Relaxed point defects in C8H (P-3m1)

Each is one defect in a periodic cell, named by the atoms that it adds and removes. Nearby atoms may have rearranged, and its site needn't be the most stable one. Unless it was free, the lattice is the bulk crystal's, which may come from another functional.

B in place of one C atom (BC399H50, atomic moments summing to 0.8 μB), relaxed in r2SCAN+rVV10:
450
Lattice="12.5816 0 0 6.2908 10.896 0 0 0 19.0543" pbc="T T T"
B 0.013 0.01 0.765
C 5.036 0.002 0.772
C 7.547 0.004 0.771
C 10.064 0 0.773
C 3.773 2.181 0.773
C 6.289 2.183 0.772
C 8.807 2.182 0.772
C 11.326 2.193 0.775
C 13.839 2.19 0.775
C 5.031 4.361 0.772
C 7.548 4.362 0.772
C 10.063 4.364 0.773
C 12.581 4.362 0.772
C 15.099 4.364 0.773
C 6.291 6.543 0.773
C 8.809 6.538 0.774
C 11.324 6.54 0.773
C 13.839 6.54 0.772
C 16.355 6.539 0.772
C 7.561 8.717 0.776
C 10.068 8.718 0.773
C 12.582 8.719 0.772
C 15.098 8.72 0.771
C 17.611 8.722 0.774
C 8.816 10.894 0.775
C 2.51 1.452 1.288
C 5.03 1.454 1.288
C 7.545 1.455 1.287
C 10.063 1.454 1.288
C 12.572 1.488 1.304
C 3.772 3.633 1.288
C 6.288 3.634 1.287
C 8.804 3.634 1.287
C 11.315 3.64 1.287
C 13.84 3.637 1.287
C 5.031 5.813 1.288
C 7.547 5.813 1.288
C 10.063 5.812 1.288
C 12.579 5.812 1.288
C 15.095 5.813 1.288
C 6.289 7.994 1.289
C 8.808 7.984 1.288
C 11.322 7.99 1.289
C 13.837 7.991 1.288
C 16.35 7.986 1.287
C 7.575 10.148 1.305
C 17.573 10.149 1.305
C 10.069 10.17 1.289
C 12.58 10.17 1.288
C 15.087 10.171 1.288
C 2.516 1.454 2.829
C 5.032 1.455 2.829
C 7.549 1.456 2.829
C 10.067 1.455 2.828
C 12.583 1.468 2.831
C 3.774 3.635 2.83
C 6.29 3.635 2.829
C 8.806 3.634 2.829
C 11.322 3.636 2.831
C 13.839 3.635 2.83
C 5.033 5.814 2.829
C 7.549 5.814 2.829
C 10.064 5.814 2.83
C 12.581 5.813 2.829
C 15.098 5.814 2.83
C 6.292 7.995 2.829
C 8.809 7.991 2.832
C 11.324 7.992 2.83
C 13.84 7.993 2.829
C 16.357 7.994 2.829
C 7.561 10.167 2.831
C 10.067 10.172 2.832
C 12.581 10.172 2.83
C 15.098 10.173 2.83
C 17.611 10.17 2.828
C 1.257 0.728 3.343
C 3.773 0.728 3.344
C 6.29 0.728 3.344
C 8.806 0.729 3.344
C 11.322 0.729 3.343
C 2.515 2.907 3.343
C 5.031 2.907 3.343
C 7.547 2.908 3.343
C 10.063 2.907 3.344
C 3.774 5.087 3.344
C 6.29 5.087 3.344
C 8.805 5.086 3.344
C 11.321 5.087 3.345
C 13.838 5.086 3.344
C 5.032 7.266 3.344
C 7.548 7.265 3.345
C 10.064 7.265 3.346
C 12.58 7.264 3.345
C 15.096 7.265 3.344
C 6.291 9.445 3.344
C 11.322 9.444 3.345
C 13.837 9.444 3.345
C 12.579 2.911 3.354
C 8.809 9.442 3.354
C 16.35 9.443 3.352
C 1.258 0.728 4.886
C 3.774 0.728 4.886
C 6.29 0.728 4.886
C 8.807 0.729 4.885
C 11.323 0.729 4.885
C 2.516 2.908 4.886
C 5.032 2.908 4.886
C 7.548 2.908 4.886
C 10.065 2.908 4.886
C 12.581 2.911 4.891
C 3.774 5.087 4.886
C 6.29 5.087 4.886
C 8.807 5.087 4.886
C 11.323 5.087 4.887
C 13.839 5.087 4.886
C 5.032 7.267 4.886
C 7.549 7.267 4.887
C 10.065 7.266 4.888
C 12.581 7.266 4.887
C 15.097 7.266 4.886
C 6.291 9.446 4.885
C 8.81 9.443 4.891
C 11.323 9.445 4.887
C 13.839 9.445 4.887
C 16.354 9.445 4.89
C 2.516 0.002 5.402
C 5.032 0.002 5.4
C 7.548 0.002 5.399
C 10.064 0.002 5.401
C 12.581 0.002 5.399
C 3.774 2.181 5.399
C 6.29 2.181 5.399
C 8.806 2.181 5.399
C 11.322 2.181 5.401
C 13.839 2.181 5.401
C 5.032 4.36 5.399
C 7.549 4.36 5.399
C 10.064 4.36 5.4
C 12.581 4.362 5.403
C 15.097 4.36 5.4
C 6.291 6.54 5.399
C 8.807 6.539 5.401
C 11.323 6.539 5.401
C 13.839 6.539 5.4
C 16.356 6.54 5.399
C 7.549 8.719 5.402
C 10.066 8.718 5.404
C 12.581 8.718 5.401
C 15.096 8.718 5.402
C 17.614 8.719 5.4
C 0 0.002 6.949
C 2.517 0.002 6.95
C 5.033 0.002 6.949
C 7.549 0.002 6.948
C 10.065 0.002 6.949
C 1.259 2.181 6.95
C 3.775 2.181 6.948
C 6.291 2.181 6.948
C 8.807 2.181 6.948
C 11.323 2.181 6.95
C 2.517 4.36 6.949
C 5.032 4.36 6.948
C 7.549 4.36 6.948
C 10.065 4.36 6.949
C 3.775 6.54 6.948
C 6.291 6.54 6.948
C 8.807 6.54 6.95
C 11.323 6.539 6.95
C 13.84 6.54 6.949
C 5.033 8.719 6.949
C 7.549 8.718 6.95
C 12.582 8.719 6.95
C 15.097 8.718 6.95
C 12.582 4.361 6.951
C 10.066 8.718 6.951
C 2.517 1.455 7.437
C 5.033 1.455 7.436
C 7.549 1.455 7.436
C 10.065 1.455 7.437
C 12.582 1.455 7.436
C 3.775 3.634 7.436
C 6.291 3.634 7.435
C 8.807 3.634 7.436
C 11.323 3.635 7.437
C 13.84 3.634 7.437
C 5.033 5.813 7.436
C 7.549 5.813 7.436
C 10.065 5.813 7.437
C 12.582 5.814 7.438
C 15.099 5.813 7.436
C 6.291 7.992 7.437
C 8.807 7.992 7.438
C 11.324 7.992 7.438
C 13.84 7.992 7.438
C 16.356 7.992 7.436
C 7.549 10.172 7.436
C 10.066 10.172 7.438
C 12.582 10.172 7.437
C 15.098 10.172 7.437
C 17.615 10.172 7.436
H 2.517 1.455 8.544
H 5.033 1.456 8.543
H 7.549 1.456 8.542
H 10.065 1.455 8.543
H 12.582 1.454 8.543
H 3.776 3.634 8.543
H 6.291 3.634 8.542
H 8.806 3.634 8.542
H 11.322 3.634 8.544
H 13.841 3.634 8.544
H 5.033 5.813 8.542
H 7.549 5.813 8.543
H 10.065 5.813 8.544
H 12.582 5.815 8.545
H 15.099 5.813 8.543
H 6.291 7.991 8.544
H 8.807 7.991 8.545
H 11.325 7.992 8.545
H 13.839 7.992 8.544
H 16.357 7.992 8.543
H 7.549 10.172 8.543
H 10.066 10.173 8.544
H 12.582 10.173 8.543
H 15.098 10.173 8.543
H 17.615 10.172 8.543
H 1.255 0.728 10.514
H 3.773 0.727 10.514
H 6.288 0.727 10.514
H 8.803 0.727 10.513
H 11.32 0.727 10.513
H 2.514 2.908 10.514
H 5.03 2.907 10.514
H 7.545 2.907 10.514
H 10.062 2.908 10.513
H 12.579 2.908 10.514
H 3.771 5.086 10.514
H 6.288 5.084 10.514
H 8.804 5.086 10.514
H 11.321 5.086 10.515
H 13.837 5.086 10.514
H 5.029 7.264 10.514
H 7.547 7.264 10.514
H 10.063 7.265 10.515
H 12.579 7.265 10.515
H 15.094 7.265 10.514
H 6.288 9.444 10.513
H 8.805 9.444 10.514
H 11.321 9.444 10.515
H 13.836 9.444 10.514
H 16.352 9.443 10.514
C 1.255 0.727 11.62
C 3.772 0.727 11.621
C 6.288 0.727 11.621
C 8.803 0.727 11.62
C 11.32 0.727 11.62
C 2.513 2.907 11.621
C 5.03 2.907 11.621
C 7.545 2.907 11.62
C 10.062 2.907 11.62
C 12.579 2.907 11.621
C 3.771 5.086 11.621
C 6.288 5.085 11.62
C 8.804 5.086 11.621
C 11.321 5.086 11.622
C 13.837 5.086 11.621
C 5.029 7.264 11.62
C 7.546 7.264 11.62
C 10.062 7.265 11.622
C 12.579 7.265 11.622
C 15.095 7.265 11.621
C 6.288 9.444 11.62
C 8.804 9.444 11.621
C 11.321 9.444 11.622
C 13.837 9.444 11.621
C 16.353 9.444 11.62
C 2.514 0.001 12.108
C 5.03 0.001 12.109
C 7.546 0.001 12.108
C 10.062 0.001 12.107
C 12.579 0.001 12.107
C 3.772 2.181 12.108
C 6.288 2.18 12.109
C 8.804 2.181 12.107
C 11.32 2.181 12.108
C 13.837 2.181 12.108
C 5.03 4.359 12.109
C 7.546 4.359 12.109
C 10.062 4.36 12.108
C 12.579 4.36 12.109
C 15.095 4.36 12.109
C 6.288 6.538 12.108
C 8.804 6.538 12.109
C 11.321 6.539 12.109
C 13.837 6.539 12.109
C 16.353 6.538 12.109
C 7.546 8.717 12.108
C 10.063 8.718 12.109
C 12.579 8.718 12.109
C 15.095 8.718 12.108
C 17.611 8.717 12.107
C 2.515 0.001 13.657
C 5.031 0.001 13.658
C 7.546 0.001 13.657
C 10.062 0.001 13.656
C 12.579 0.001 13.656
C 3.773 2.181 13.657
C 6.288 2.181 13.658
C 8.804 2.181 13.656
C 11.321 2.181 13.656
C 13.838 2.181 13.657
C 5.03 4.359 13.658
C 7.546 4.359 13.658
C 10.063 4.36 13.657
C 12.579 4.359 13.658
C 15.096 4.36 13.658
C 6.288 6.537 13.656
C 8.805 6.538 13.658
C 11.321 6.539 13.658
C 13.837 6.539 13.658
C 16.354 6.538 13.658
C 7.547 8.717 13.656
C 10.063 8.718 13.658
C 12.58 8.718 13.658
C 15.096 8.718 13.658
C 17.612 8.717 13.656
C 2.516 1.455 14.169
C 5.031 1.454 14.172
C 7.546 1.454 14.171
C 10.061 1.455 14.168
C 12.579 1.454 14.169
C 3.772 3.634 14.172
C 6.288 3.633 14.173
C 8.804 3.634 14.171
C 11.321 3.634 14.171
C 13.838 3.633 14.171
C 5.03 5.812 14.172
C 7.547 5.812 14.172
C 10.063 5.812 14.172
C 12.58 5.812 14.172
C 15.096 5.812 14.172
C 6.288 7.989 14.168
C 8.805 7.991 14.171
C 11.321 7.991 14.172
C 13.838 7.992 14.172
C 16.354 7.991 14.171
C 7.547 10.17 14.169
C 10.064 10.171 14.171
C 12.58 10.171 14.172
C 15.095 10.171 14.171
C 17.611 10.17 14.168
C 2.516 1.455 15.71
C 5.031 1.455 15.715
C 7.547 1.455 15.714
C 10.062 1.456 15.708
C 12.58 1.455 15.71
C 3.773 3.634 15.715
C 6.289 3.634 15.715
C 8.806 3.634 15.714
C 11.322 3.633 15.713
C 13.838 3.633 15.714
C 5.031 5.813 15.715
C 7.548 5.813 15.714
C 10.064 5.813 15.714
C 12.58 5.813 15.714
C 15.096 5.813 15.715
C 6.289 7.99 15.709
C 8.806 7.992 15.713
C 11.322 7.992 15.714
C 13.838 7.992 15.714
C 16.355 7.992 15.713
C 7.548 10.17 15.71
C 10.064 10.171 15.714
C 12.58 10.171 15.715
C 15.097 10.172 15.713
C 17.612 10.171 15.709
C 1.259 0.729 16.222
C 3.772 0.728 16.228
C 6.289 0.728 16.227
C 8.805 0.728 16.226
C 11.315 0.73 16.22
C 2.514 2.907 16.228
C 5.03 2.907 16.229
C 7.547 2.907 16.228
C 10.063 2.907 16.227
C 12.579 2.906 16.227
C 3.772 5.086 16.229
C 6.289 5.087 16.229
C 8.806 5.086 16.228
C 11.322 5.086 16.228
C 13.837 5.086 16.228
C 5.03 7.265 16.227
C 7.547 7.265 16.227
C 10.063 7.266 16.228
C 12.58 7.265 16.228
C 15.096 7.266 16.227
C 6.288 9.438 16.22
C 8.805 9.444 16.227
C 11.321 9.444 16.228
C 13.838 9.445 16.227
C 16.354 9.445 16.226
C 1.257 0.728 17.758
C 3.773 0.728 17.77
C 6.289 0.729 17.769
C 8.807 0.729 17.769
C 11.325 0.729 17.755
C 2.514 2.907 17.77
C 5.031 2.908 17.771
C 7.548 2.908 17.77
C 10.065 2.908 17.769
C 12.581 2.907 17.769
C 3.773 5.087 17.771
C 6.29 5.089 17.771
C 8.807 5.088 17.769
C 11.323 5.087 17.769
C 13.838 5.087 17.769
C 5.032 7.268 17.77
C 7.549 7.268 17.77
C 10.066 7.266 17.77
C 12.58 7.266 17.77
C 15.097 7.266 17.769
C 6.292 9.448 17.756
C 8.807 9.445 17.769
C 11.323 9.445 17.77
C 13.84 9.446 17.77
C 16.357 9.447 17.769
C 18.864 10.894 18.245
C 2.511 -0.001 18.286
C 5.03 0.001 18.285
C 7.546 0.002 18.284
C 10.063 0.001 18.284
C 3.77 2.179 18.286
C 6.288 2.181 18.285
C 8.806 2.18 18.285
C 11.322 2.179 18.284
C 13.835 2.177 18.286
C 5.03 4.36 18.284
C 7.547 4.36 18.284
C 10.063 4.36 18.284
C 12.58 4.359 18.284
C 15.094 4.359 18.285
C 6.289 6.541 18.285
C 8.806 6.539 18.285
C 11.322 6.538 18.285
C 13.837 6.539 18.285
C 16.353 6.539 18.285
C 7.547 8.72 18.285
C 10.064 8.718 18.285
C 12.581 8.718 18.285
C 15.096 8.718 18.284
C 17.612 8.72 18.284
